Relaxed structures from a DFT study of Ir on Al's site paired with one Al vacancy in IrAl (Pm-3m)

They can include metastable forms and reference structures, such as a clean host or a free molecule. Learned potentials proposed many of the starting structures, and made any amorphous part.

A periodic cell (Al52Ir55), relaxed in r2SCAN:
107
Lattice="8.9808 8.9808 0 8.9808 0 8.9808 8.9808 -8.9808 0" pbc="T T T"
Ir 8.989 -2.977 0.004
Ir 11.976 -2.98 0.002
Ir 14.967 -2.991 0
Ir 8.99 0.001 0.006
Ir 11.973 0.003 0.003
Ir 14.956 0 0.001
Ir 5.997 3.003 0.002
Ir 8.985 2.991 0.002
Ir 11.975 2.986 0.005
Ir 14.953 2.987 0.004
Ir 8.974 5.98 0.002
Ir 10.487 -7.492 1.496
Al 7.466 -4.471 1.496
Al 10.478 -4.535 1.496
Al 13.48 -4.485 1.496
Al 7.422 -1.492 1.496
Al 10.475 -1.497 1.496
Al 13.469 -1.493 1.496
Al 16.461 -1.503 1.496
Al 4.454 1.433 1.496
Al 7.469 1.485 1.496
Al 10.477 1.499 1.496
Al 13.473 1.501 1.496
Al 16.51 1.498 1.496
Al 7.489 4.488 1.496
Al 10.491 4.507 1.496
Al 13.468 4.554 1.496
Al 10.543 7.523 1.496
Ir 12.022 -5.944 3.021
Ir 5.989 -2.994 2.994
Ir 8.989 -2.977 2.987
Ir 11.976 -2.98 2.99
Ir 14.967 -2.991 2.991
Ir 5.998 0.006 2.997
Ir 8.99 0.001 2.986
Ir 11.973 0.003 2.989
Ir 14.956 0 2.99
Ir 17.919 -0.046 3.022
Ir 5.997 3.003 2.989
Ir 8.985 2.991 2.989
Ir 11.975 2.986 2.986
Ir 14.953 2.988 2.987
Ir 17.922 3.035 3.027
Ir 8.974 5.98 2.989
Ir 11.97 5.978 2.997
Ir 12.009 8.948 3.034
Al 19.477 1.48 4.421
Al 13.482 7.475 4.437
Al 13.478 -7.495 4.484
Al 10.478 -4.486 4.493
Al 13.479 -4.483 4.498
Al 16.471 -4.495 4.488
Al 7.476 -1.492 4.473
Al 10.477 -1.493 4.488
Al 13.468 -1.492 4.489
Al 16.459 -1.503 4.498
Al 19.471 -1.502 4.484
Al 7.471 1.481 4.471
Al 10.477 1.499 4.494
Al 13.469 1.499 4.488
Al 16.462 1.498 4.493
Al 10.495 4.506 4.471
Al 13.468 4.5 4.473
Al 16.439 4.517 4.476
Ir 14.968 -5.986 5.987
Ir 8.981 -2.992 5.985
Ir 11.979 -2.989 5.978
Ir 14.964 -2.988 5.979
Ir 17.962 -2.992 5.987
Ir 20.959 -2.989 5.994
Ir 8.982 0.002 5.977
Ir 11.979 -0.002 5.971
Ir 14.965 -0.002 5.978
Ir 17.963 0.002 5.995
Ir 20.959 -0.002 6.001
Ir 23.946 -0.002 5.994
Ir 8.982 2.994 5.978
Ir 11.974 2.994 5.977
Ir 14.969 2.995 5.985
Ir 17.963 2.994 5.994
Ir 20.955 2.994 5.995
Ir 14.964 5.993 5.993
Al 16.462 -7.483 7.479
Al 13.468 -4.481 7.499
Al 16.439 -4.463 7.495
Al 19.459 -4.486 7.479
Al 10.49 -1.502 7.488
Al 13.482 -1.506 7.535
Al 16.457 -1.492 7.499
Al 19.457 -1.493 7.484
Al 22.449 -1.492 7.483
Al 13.478 1.486 7.488
Al 16.451 1.481 7.501
Al 19.458 1.499 7.478
Al 22.45 1.499 7.484
Al 13.479 4.498 7.474
Al 16.471 4.486 7.484
Al 19.476 4.506 7.501
Al 16.459 7.478 7.474
Al 10.496 1.48 7.551
Ir 17.922 -5.946 8.945
Ir 12.009 -0.033 8.938
Ir 14.97 -2.994 8.978
Ir 14.979 0.006 8.975
Ir 12.022 3.037 8.95
Ir 20.951 5.978 8.975
Ir 17.919 8.935 8.95

A periodic cell (Al52Ir55), relaxed in r2SCAN:
107
Lattice="8.9808 8.9808 0 8.9808 0 8.9808 8.9808 -8.9808 0" pbc="T T T"
Ir 5.991 -2.996 0.002
Ir 5.996 0.003 0
Ir 8.985 2.992 0.001
Ir 11.974 5.98 0
Al 4.498 -1.503 1.434
Ir 10.498 -7.503 1.475
Al 7.462 -4.467 1.478
Al 10.48 -4.534 1.494
Al 13.476 -4.486 1.497
Al 7.475 -1.493 1.482
Al 10.478 -1.498 1.496
Al 13.47 -1.494 1.498
Al 16.462 -1.5 1.497
Al 4.448 1.487 1.484
Al 7.465 1.481 1.478
Al 10.477 1.499 1.496
Al 13.474 1.499 1.496
Al 16.509 1.496 1.494
Al 7.488 4.488 1.497
Al 10.495 4.512 1.478
Al 13.469 4.501 1.482
Al 10.489 7.529 1.484
Ir 12.008 -5.947 3.032
Ir 8.983 -2.984 2.991
Ir 11.979 -2.977 2.985
Ir 14.965 -2.989 2.984
Ir 5.994 -0.003 2.998
Ir 8.985 0.004 2.989
Ir 11.975 0.001 2.983
Ir 14.953 -0.003 2.985
Ir 17.923 -0.031 3.033
Ir 5.996 2.994 2.991
Ir 8.983 2.993 2.99
Ir 11.973 2.992 2.989
Ir 14.96 2.993 2.991
Ir 17.932 3.025 3.023
Ir 8.982 5.981 2.991
Ir 11.979 5.982 2.998
Ir 14.966 5.991 2.999
Ir 12.02 8.938 3.032
Al 19.461 1.496 4.447
Al 13.477 -7.482 4.493
Al 10.496 -4.467 4.512
Al 13.478 -4.47 4.508
Al 16.451 -4.474 4.504
Al 7.49 -1.493 4.483
Al 10.491 -1.493 4.499
Al 13.469 -1.493 4.549
Al 16.446 -1.502 4.508
Al 19.458 -1.5 4.493
Al 7.488 1.499 4.486
Al 10.495 1.481 4.509
Al 13.469 1.485 4.499
Al 16.443 1.48 4.512
Al 10.477 4.488 4.486
Al 13.469 4.486 4.483
Al 16.462 4.496 4.493
Al 13.481 7.477 4.495
Ir 14.965 -5.994 5.99
Ir 11.972 -2.996 5.983
Ir 14.971 -2.995 5.983
Ir 17.97 -2.988 5.99
Ir 5.987 -0.001 5.987
Ir 8.975 -0.003 5.979
Ir 11.974 0.003 5.977
Ir 14.972 0.004 5.983
Ir 17.97 -0.003 6.002
Ir 20.957 0 5.997
Ir 8.982 2.994 5.977
Ir 11.979 3.001 5.979
Ir 14.966 3.002 5.989
Ir 17.964 2.993 5.995
Ir 20.96 2.987 6.002
Ir 11.977 5.99 5.987
Ir 14.968 5.989 5.986
Ir 17.955 5.991 5.989
Al 16.462 -7.482 7.478
Al 16.446 -4.47 7.476
Al 19.458 -4.486 7.478
Al 13.469 -4.429 7.486
Al 10.539 -1.503 7.475
Al 16.405 -1.493 7.486
Al 19.456 -1.494 7.485
Al 22.45 -1.493 7.486
Al 13.479 1.437 7.475
Al 10.49 1.487 7.525
Al 16.456 1.485 7.485
Al 19.458 1.499 7.481
Al 22.451 1.501 7.485
Al 13.481 4.498 7.474
Al 16.471 4.486 7.486
Al 19.472 4.501 7.485
Al 16.459 7.476 7.474
Ir 17.923 -5.947 8.946
Ir 12.016 -0.04 8.938
Ir 12.02 3.034 8.934
Ir 17.923 8.937 8.933
Ir 17.97 -2.977 8.976
Ir 20.957 -2.982 8.978
Ir 17.972 0.001 8.979
Ir 20.956 0.001 8.98
Ir 23.939 0 8.978
Ir 14.975 3.001 8.975
Ir 20.956 2.985 8.979
Ir 23.934 2.987 8.976
Ir 14.967 5.99 8.977
Ir 17.956 5.982 8.975

A periodic cell (Al52Ir55), relaxed in r2SCAN:
107
Lattice="8.9808 8.9808 0 8.9808 0 8.9808 8.9808 -8.9808 0" pbc="T T T"
Ir 5.984 -3 0.003
Ir 8.983 -2.986 0.001
Ir 11.979 -2.981 0.005
Ir 14.965 -2.986 0.003
Ir 8.992 0.006 0.005
Ir 11.971 0.003 0.003
Ir 14.951 0.002 0.001
Ir 8.992 2.988 0.005
Ir 11.971 2.991 0.003
Ir 14.951 2.993 0.001
Ir 8.983 5.98 0.001
Ir 11.979 5.975 0.004
Ir 10.513 -7.484 1.496
Al 10.488 -4.551 1.496
Al 7.476 -4.484 1.496
Al 13.483 -4.545 1.496
Al 7.477 -1.484 1.496
Al 10.477 -1.502 1.496
Al 13.468 -1.498 1.496
Al 16.457 -1.503 1.496
Al 4.502 -1.441 1.496
Al 7.422 1.497 1.496
Al 10.475 1.497 1.496
Al 13.47 1.497 1.496
Al 16.497 1.497 1.496
Al 7.477 4.478 1.496
Al 10.477 4.496 1.496
Al 13.468 4.492 1.496
Al 10.488 7.545 1.496
Ir 12.015 -5.964 3.017
Ir 8.983 -2.986 2.991
Ir 11.979 -2.981 2.988
Ir 14.965 -2.986 2.989
Ir 6.005 -0.007 3
Ir 8.992 0.006 2.987
Ir 11.971 0.003 2.99
Ir 14.951 0.002 2.992
Ir 17.909 -0.028 3.023
Ir 6.006 3.001 3
Ir 8.992 2.988 2.987
Ir 11.971 2.991 2.99
Ir 14.951 2.993 2.992
Ir 17.909 3.023 3.022
Ir 8.983 5.98 2.991
Ir 11.978 5.975 2.988
Ir 14.965 5.98 2.989
Ir 12.015 8.958 3.017
Al 13.483 -7.484 4.435
Al 19.469 1.497 4.43
Al 10.499 -4.509 4.471
Al 13.478 -4.494 4.486
Al 16.456 -4.508 4.472
Al 7.475 -1.479 4.472
Al 10.478 -1.496 4.489
Al 13.466 -1.495 4.488
Al 16.459 -1.506 4.499
Al 19.48 -1.478 4.472
Al 7.477 1.497 4.477
Al 10.477 1.497 4.494
Al 13.468 1.497 4.491
Al 16.457 1.497 4.497
Al 10.478 4.49 4.489
Al 13.466 4.489 4.488
Al 16.459 4.5 4.499
Al 13.478 7.488 4.486
Ir 14.965 -5.99 5.994
Ir 8.984 -2.993 5.987
Ir 11.974 -2.993 5.987
Ir 14.968 -2.993 5.987
Ir 17.965 -2.993 5.987
Ir 8.983 0.002 5.978
Ir 11.979 0.005 5.974
Ir 14.965 0.004 5.979
Ir 17.964 0.001 5.995
Ir 20.959 0.005 5.999
Ir 23.946 0.004 5.994
Ir 8.983 2.993 5.978
Ir 11.979 2.989 5.974
Ir 14.965 2.99 5.979
Ir 17.964 2.993 5.995
Ir 20.959 2.989 5.999
Ir 11.974 5.987 5.987
Ir 14.968 5.987 5.987
Al 16.457 -7.484 7.476
Al 13.466 -4.492 7.485
Al 16.459 -4.481 7.474
Al 19.48 -4.509 7.502
Al 10.499 -1.478 7.502
Al 13.478 -1.493 7.487
Al 16.455 -1.479 7.501
Al 19.458 -1.496 7.484
Al 22.447 -1.495 7.485
Al 10.488 1.497 7.543
Al 13.483 1.497 7.538
Al 16.458 1.497 7.496
Al 19.458 1.497 7.479
Al 22.448 1.497 7.482
Al 13.478 4.487 7.487
Al 16.456 4.473 7.501
Al 19.458 4.49 7.484
Al 16.459 7.475 7.474
Ir 17.909 -5.958 8.951
Ir 12.016 -0.023 8.956
Ir 14.986 -0.007 8.973
Ir 12.016 3.017 8.956
Ir 14.987 3.001 8.973
Ir 17.909 8.953 8.95

A periodic cell (Al52Ir55), relaxed in r2SCAN:
107
Lattice="8.9808 8.9808 0 8.9808 0 8.9808 8.9808 -8.9808 0" pbc="T T T"
Ir 8.991 -5.995 0.001
Ir 5.979 -2.983 0.001
Ir 8.988 -2.986 0.001
Ir 14.969 -2.992 0.002
Ir 11.975 0.001 0.017
Ir 8.982 2.995 0.002
Ir 14.962 2.988 0.001
Ir 10.799 -7.803 1.209
Ir 4.171 -1.175 1.209
Al 4.357 1.364 1.395
Al 10.613 7.619 1.395
Al 7.485 -4.489 1.485
Al 10.482 -4.518 1.496
Al 13.477 -4.488 1.503
Al 7.456 -1.491 1.497
Al 10.484 -1.49 1.491
Al 13.466 -1.49 1.496
Al 16.464 -1.5 1.503
Al 7.486 1.503 1.503
Al 10.484 1.493 1.496
Al 13.466 1.492 1.491
Al 16.494 1.494 1.496
Al 7.485 4.492 1.499
Al 10.474 4.49 1.503
Al 13.468 4.52 1.497
Ir 8.987 -5.992 2.978
Ir 11.982 -5.982 2.992
Ir 5.982 -2.987 2.978
Ir 8.993 -2.981 2.979
Ir 11.978 -2.983 2.994
Ir 14.965 -2.989 2.994
Ir 5.992 0.008 2.992
Ir 8.991 0.004 2.994
Ir 11.975 0.001 2.985
Ir 14.959 -0.002 2.994
Ir 17.959 -0.005 2.992
Ir 5.984 2.991 2.981
Ir 8.985 2.991 2.994
Ir 11.972 2.985 2.994
Ir 14.957 2.983 2.979
Ir 8.986 5.993 2.981
Ir 11.969 5.985 2.992
Ir 20.956 0.001 3.242
Al 16.466 4.492 4.441
Al 13.485 -7.47 4.509
Al 10.486 -4.494 4.473
Al 13.467 -4.493 4.485
Al 16.466 -4.489 4.49
Al 7.48 -1.488 4.473
Al 10.484 -1.49 4.495
Al 13.466 -1.49 4.504
Al 16.469 -1.49 4.485
Al 19.446 -1.508 4.509
Al 7.481 1.493 4.485
Al 10.484 1.493 4.504
Al 13.466 1.492 4.495
Al 16.471 1.49 4.473
Al 19.441 1.517 4.48
Al 10.483 4.495 4.485
Al 13.464 4.497 4.473
Al 13.491 7.467 4.48
Ir 14.973 -8.978 5.994
Ir 11.977 -5.981 5.994
Ir 14.971 -5.983 5.992
Ir 8.98 -2.994 5.974
Ir 11.975 -2.99 5.981
Ir 14.957 -2.981 5.991
Ir 17.96 -2.995 5.992
Ir 20.955 -2.997 5.994
Ir 8.984 0.002 5.981
Ir 11.975 0.001 5.991
Ir 14.966 0.001 5.981
Ir 17.958 0 5.994
Ir 8.993 2.983 5.991
Ir 11.975 2.992 5.981
Ir 14.97 2.996 5.974
Ir 17.962 2.995 5.983
Ir 14.969 5.988 5.983
Ir 20.956 0.001 6.06
Al 16.468 -7.48 7.485
Al 13.475 -4.487 7.485
Al 16.466 -4.489 7.503
Al 19.456 -4.492 7.485
Al 10.513 -1.461 7.524
Al 16.463 -1.499 7.485
Al 19.465 -1.49 7.496
Al 22.447 -1.49 7.489
Al 13.437 1.463 7.524
Al 16.477 1.515 7.468
Al 19.465 1.493 7.489
Al 22.447 1.493 7.496
Al 13.489 4.503 7.468
Al 16.466 4.492 7.484
Al 19.442 4.48 7.468
Al 16.454 7.468 7.468
Al 13.361 -1.385 7.632
Al 10.589 1.387 7.632
Ir 21.003 -5.86 8.946
Ir 15.094 0.048 8.946
Ir 26.818 -0.046 8.946
Ir 20.909 5.863 8.946
Ir 20.964 -2.959 8.979
Ir 17.996 0.009 8.979
Ir 23.916 -0.006 8.979
Ir 14.978 3.004 8.978
Ir 20.948 2.961 8.979
Ir 17.954 5.98 8.978
